Relaxed crystal structures

RbHgF3 (Pnma), relaxed in r2SCAN:
{"group": "Pnma", "cell": {"a": 6.369, "b": 9.01, "c": 6.368}, "sites": [["Rb", "4c", 0.0307, 0.25, 0.4942], ["Hg", "4a", 0, 0, 0], ["F", "4c", 0.487, 0.25, 0.5625], ["F", "8d", 0.216, 0.5334, 0.715]]}

RbCdBr3 (Pnma), relaxed in r2SCAN:
{"group": "Pnma", "cell": {"a": 7.781, "b": 10.968, "c": 7.595}, "sites": [["Rb", "4c", 0.0593, 0.25, 0.4826], ["Cd", "4a", 0, 0, 0], ["Br", "4c", 0.4998, 0.25, 0.5643], ["Br", "8d", 0.2033, 0.5321, 0.7042]]}

SmScSeS2 (Pna21), relaxed in r2SCAN:
{"group": "Pna2_1", "cell": {"a": 7.267, "b": 6.567, "c": 9.547}, "sites": [["Sm", "4a", 0.1041, 0.9749, 0.256], ["Sc", "4a", 0.9922, 0.49, -0.0043], ["S", "4a", 0.4593, 0.1332, 0.2479], ["Se", "4a", 0.3163, 0.6689, 0.0626], ["S", "4a", 0.683, 0.3222, 0.9329]]}

Na3SF (Pnma), relaxed in r2SCAN:
{"group": "Pnma", "cell": {"a": 6.295, "b": 8.788, "c": 6.193}, "sites": [["Na", "4c", 0.0142, 0.25, 0.0603], ["Na", "8d", 0.2081, 0.0326, 0.7078], ["S", "4c", 0.4598, 0.25, 0.9937], ["F", "4a", 0, 0, 0]]}

Na3SeF (P4/mbm), relaxed in r2SCAN:
{"group": "P4/mbm", "cell": {"a": 6.313, "c": 4.466}, "sites": [["Na", "2a", 0, 0, 0], ["Na", "4h", 0.2436, 0.7436, 0.5], ["Se", "2d", 0, 0.5, 0], ["F", "2b", 0, 0, 0.5]]}

RbK2SeF (Pna21), relaxed in r2SCAN:
{"group": "Pna2_1", "cell": {"a": 7.348, "b": 7.472, "c": 10.297}, "sites": [["Se", "4a", 0.0218, 1.0035, 0.254], ["F", "4a", -0.0049, 0.485, -0.0014], ["K", "4a", 0.4924, 0.0528, 0.2498], ["Rb", "4a", 0.2696, 0.7271, 0.0251], ["K", "4a", 0.717, 0.2784, 0.9734]]}

CsRb2SeF (Pna21), relaxed in r2SCAN:
{"group": "Pna2_1", "cell": {"a": 7.968, "b": 7.79, "c": 10.919}, "sites": [["Se", "4a", 0.0501, -0.0034, 0.254], ["F", "4a", 0.993, 0.4836, 0.9978], ["Rb", "4a", 0.4843, 0.0677, 0.2498], ["Cs", "4a", 0.2859, 0.7086, 0.0363], ["Rb", "4a", 0.7022, 0.2943, 0.9632]]}

Cs2RbTeF (Imma), relaxed in r2SCAN:
{"group": "Imma", "cell": {"a": 8.092, "b": 11.576, "c": 8.098}, "sites": [["Cs", "4a", 0, 0, 0], ["Cs", "4c", 0.25, 0.25, 0.25], ["Rb", "4d", 0.25, 0.25, 0.75], ["Te", "4b", 0, 0, 0.5], ["F", "4e", 0, 0.25, 0.9832]]}
